Relaxed structures from a DFT study of SiH3SiH2SiH2 adsorbed on Co/Si-terminated CoSi(100)

They can include metastable forms and reference structures, such as a clean host or a free molecule. Learned potentials proposed many of the starting structures, and made any amorphous part.

A slab (Co48H7Si51), relaxed in rev-vdW-DF2 with the first 48 atoms held:
106
Lattice="12.4992 0 0 -3.1248 9.3744 0 0 0 25" pbc="T T F"
Co 0 2.219 6
Co 6.25 2.219 6
Co 3.125 5.344 6
Co 9.374 5.344 6
Co 0 8.469 6
Co 6.25 8.469 6
Si 0.983 0 6.055
Si 7.232 0 6.055
Si 4.107 3.125 6.055
Si 10.357 3.125 6.055
Si 0.983 6.25 6.055
Si 7.232 6.25 6.055
Si 4.687 0.58 6.874
Si 10.937 0.58 6.874
Co 2.468 1.562 6.929
Co 8.718 1.562 6.929
Si 1.562 3.704 6.874
Si 7.812 3.704 6.874
Co -0.657 4.687 6.929
Co 5.593 4.687 6.929
Si -1.562 6.829 6.874
Si 4.687 6.829 6.874
Co 2.468 7.812 6.929
Co 8.718 7.812 6.929
Co 4.687 2.468 8.21
Co 10.937 2.468 8.21
Co 1.562 5.593 8.21
Co 7.812 5.593 8.21
Co -1.562 8.718 8.21
Co 4.687 8.718 8.21
Si 0.58 1.562 8.264
Si 6.829 1.562 8.264
Si 3.704 4.687 8.264
Si 9.954 4.687 8.264
Si 0.58 7.812 8.264
Si 6.829 7.812 8.264
Co 5.344 0 9.139
Co 11.594 0 9.139
Si 3.125 0.983 9.084
Si 9.374 0.983 9.084
Co 2.219 3.125 9.139
Co 8.469 3.125 9.139
Si 0 4.107 9.084
Si 6.25 4.107 9.084
Co -0.906 6.25 9.139
Co 5.344 6.25 9.139
Si 3.125 7.232 9.084
Si 9.374 7.232 9.084
Co 0.022 2.229 10.419
Co 6.258 2.218 10.42
Co 3.135 5.338 10.422
Co 9.384 5.339 10.417
Co 0.011 8.458 10.421
Co 6.257 8.478 10.431
Si 7.233 0.005 10.493
Si 4.106 3.125 10.498
Si 10.365 3.135 10.49
Si 0.986 6.249 10.499
Si 7.235 6.25 10.488
Si -2.139 9.373 10.487
Si 4.687 0.547 11.3
Si 10.955 0.586 11.284
Co 2.484 1.522 11.313
Si 1.586 3.689 11.302
Si 7.821 3.706 11.291
Co -0.64 4.69 11.344
Co 5.602 4.679 11.332
Si -1.547 6.812 11.318
Si 4.697 6.809 11.321
Co 2.486 7.774 11.311
Co 8.727 7.79 11.301
Co 8.714 1.58 11.356
Co 4.721 2.456 12.607
Co 10.992 2.476 12.592
Co 1.633 5.601 12.622
Co 7.888 5.594 12.629
Co -1.53 8.709 12.596
Co 4.713 8.729 12.613
Si 6.846 1.512 12.826
Si 10.006 4.625 12.832
Si 6.832 7.837 12.756
Si 0.617 1.534 12.873
Si 3.752 4.672 12.895
Si 0.591 7.763 12.895
Co 2.23 3.06 13.395
Si 6.302 3.964 13.426
Si 9.442 7.212 13.448
Co 2.203 9.294 13.409
Co 8.443 9.338 13.391
Si 3.212 0.904 13.466
Si 9.467 0.943 13.481
Co 8.456 3.087 13.548
Si 0.123 4.028 13.464
Co 5.451 6.134 13.534
Si 3.227 7.184 13.467
Co -0.908 6.114 13.563
H 8.676 2.055 14.702
Si 7.233 6.194 14.934
H -0.446 6.55 14.954
H 5.433 6.259 15.089
Si 8.619 4.36 15.451
Si -1.72 5.456 15.644
H 7.464 7.463 15.718
H -0.858 4.434 16.339
H -1.959 6.532 16.672
H 8.312 3.69 16.77

A slab (Co48H7Si51), relaxed in rev-vdW-DF2 with the first 48 atoms held:
106
Lattice="12.4992 0 0 -3.1248 9.3744 0 0 0 25" pbc="T T F"
Co 0 2.219 6
Co 6.25 2.219 6
Co 3.125 5.344 6
Co 9.374 5.344 6
Co 0 8.469 6
Co 6.25 8.469 6
Si 0.983 0 6.055
Si 7.232 0 6.055
Si 4.107 3.125 6.055
Si 10.357 3.125 6.055
Si 0.983 6.25 6.055
Si 7.232 6.25 6.055
Si 4.687 0.58 6.874
Si 10.937 0.58 6.874
Co 2.468 1.562 6.929
Co 8.718 1.562 6.929
Si 1.562 3.704 6.874
Si 7.812 3.704 6.874
Co -0.657 4.687 6.929
Co 5.593 4.687 6.929
Si -1.562 6.829 6.874
Si 4.687 6.829 6.874
Co 2.468 7.812 6.929
Co 8.718 7.812 6.929
Co 4.687 2.468 8.21
Co 10.937 2.468 8.21
Co 1.562 5.593 8.21
Co 7.812 5.593 8.21
Co -1.562 8.718 8.21
Co 4.687 8.718 8.21
Si 0.58 1.562 8.264
Si 6.829 1.562 8.264
Si 3.704 4.687 8.264
Si 9.954 4.687 8.264
Si 0.58 7.812 8.264
Si 6.829 7.812 8.264
Co 5.344 0 9.139
Co 11.594 0 9.139
Si 3.125 0.983 9.084
Si 9.374 0.983 9.084
Co 2.219 3.125 9.139
Co 8.469 3.125 9.139
Si 0 4.107 9.084
Si 6.25 4.107 9.084
Co -0.906 6.25 9.139
Co 5.344 6.25 9.139
Si 3.125 7.232 9.084
Si 9.374 7.232 9.084
Co -0.002 2.222 10.438
Co 6.268 2.212 10.43
Co 3.138 5.335 10.413
Co 9.377 5.348 10.436
Co 0.021 8.471 10.418
Co 6.256 8.466 10.42
Si 4.116 3.128 10.486
Si 10.356 3.132 10.509
Si 0.985 6.256 10.476
Si 7.228 6.253 10.505
Si -2.132 9.373 10.473
Si 4.108 9.373 10.492
Si 4.705 0.56 11.302
Si 10.936 0.591 11.293
Co 8.752 1.548 11.305
Co 2.494 1.56 11.328
Si 1.585 3.695 11.298
Si 7.813 3.699 11.311
Co 5.608 4.657 11.309
Si -1.555 6.82 11.299
Si 4.687 6.805 11.3
Co 2.486 7.777 11.303
Co 8.703 7.83 11.338
Co -0.679 4.687 11.365
Co 4.721 2.473 12.601
Co 1.592 5.587 12.564
Co 7.849 5.616 12.639
Co -1.515 8.698 12.576
Co 4.712 8.716 12.608
Si 0.657 1.471 12.728
Co 11.01 2.449 12.752
Si 6.839 1.55 12.852
Si 3.713 4.648 12.878
Si 9.964 4.68 12.874
Si 0.616 7.779 12.853
Si 6.846 7.783 12.879
Si 9.366 0.892 13.416
Co 8.452 3.06 13.422
Co 5.314 6.183 13.403
Co 2.213 9.304 13.405
Si 3.238 0.89 13.482
Co 2.237 2.988 13.544
Si 0.073 4.092 13.46
Si 6.328 4.063 13.47
Si 3.2 7.159 13.47
Si 9.433 7.2 13.451
Co 8.477 9.313 13.517
Co -0.916 6.221 13.559
H 2.741 3.419 14.911
Si 11.479 1.692 14.956
H -0.904 6.82 14.984
H 8.624 9.344 15.085
Si 0.983 2.881 15.405
Si -0.317 5.263 15.544
H 10.448 1.823 16.044
H 0.881 5.797 16.263
H -1.379 4.858 16.518
H 1.401 3.061 16.839

A slab (Co48H7Si51), relaxed in rev-vdW-DF2 with the first 48 atoms held:
106
Lattice="12.4992 0 0 -3.1248 9.3744 0 0 0 25" pbc="T T F"
Co 0 2.219 6
Co 6.25 2.219 6
Co 3.125 5.344 6
Co 9.374 5.344 6
Co 0 8.469 6
Co 6.25 8.469 6
Si 0.983 0 6.055
Si 7.232 0 6.055
Si 4.107 3.125 6.055
Si 10.357 3.125 6.055
Si 0.983 6.25 6.055
Si 7.232 6.25 6.055
Si 4.687 0.58 6.874
Si 10.937 0.58 6.874
Co 2.468 1.562 6.929
Co 8.718 1.562 6.929
Si 1.562 3.704 6.874
Si 7.812 3.704 6.874
Co -0.657 4.687 6.929
Co 5.593 4.687 6.929
Si -1.562 6.829 6.874
Si 4.687 6.829 6.874
Co 2.468 7.812 6.929
Co 8.718 7.812 6.929
Co 4.687 2.468 8.21
Co 10.937 2.468 8.21
Co 1.562 5.593 8.21
Co 7.812 5.593 8.21
Co -1.562 8.718 8.21
Co 4.687 8.718 8.21
Si 0.58 1.562 8.264
Si 6.829 1.562 8.264
Si 3.704 4.687 8.264
Si 9.954 4.687 8.264
Si 0.58 7.812 8.264
Si 6.829 7.812 8.264
Co 5.344 0 9.139
Co 11.594 0 9.139
Si 3.125 0.983 9.084
Si 9.374 0.983 9.084
Co 2.219 3.125 9.139
Co 8.469 3.125 9.139
Si 0 4.107 9.084
Si 6.25 4.107 9.084
Co -0.906 6.25 9.139
Co 5.344 6.25 9.139
Si 3.125 7.232 9.084
Si 9.374 7.232 9.084
Co 0.011 2.217 10.421
Co 6.266 2.223 10.428
Co 9.385 5.334 10.42
Co 3.133 5.354 10.43
Co 0.006 8.473 10.424
Co 6.264 8.456 10.417
Si 0.98 0.004 10.497
Si 4.114 3.14 10.492
Si 10.364 3.12 10.494
Si 0.984 6.261 10.495
Si 7.229 6.251 10.494
Si 4.119 9.367 10.478
Si 4.687 0.59 11.281
Si 10.95 0.558 11.302
Co 8.766 1.522 11.297
Co 2.472 1.577 11.328
Si 1.576 3.701 11.315
Si 7.83 3.691 11.295
Co -0.636 4.658 11.303
Si -1.562 6.807 11.301
Si 4.701 6.814 11.316
Co 2.451 7.843 11.34
Co 8.73 7.779 11.309
Co 5.585 4.68 11.371
Co 4.772 2.44 12.646
Co 11.001 2.485 12.621
Co 1.598 5.617 12.621
Co 7.858 5.602 12.597
Co -1.538 8.711 12.609
Co 4.719 8.695 12.594
Si 6.917 1.491 12.753
Si 3.704 4.659 12.833
Si 0.607 1.539 12.871
Si 9.98 4.669 12.853
Si 0.605 7.782 12.878
Si 6.843 7.763 12.898
Si 3.125 0.875 13.414
Co 8.479 3.049 13.382
Si 0.085 4.068 13.444
Co -0.915 6.182 13.411
Co 8.453 9.307 13.397
Si 9.481 0.917 13.468
Si 6.389 4.054 13.478
Si 3.163 7.209 13.459
Si 9.454 7.173 13.47
Co 2.196 9.356 13.537
Co 2.274 3.01 13.568
Co 5.323 6.134 13.573
Si 5.359 1.77 14.932
H 5.67 6.7 14.944
H 1.768 3.175 14.989
H 2.2 9.369 15.107
Si 3.544 3.167 15.504
Si 4.664 5.32 15.634
H 6.625 2.008 15.716
H 3.599 6.187 16.262
H 5.694 5.113 16.71
H 2.997 2.861 16.879
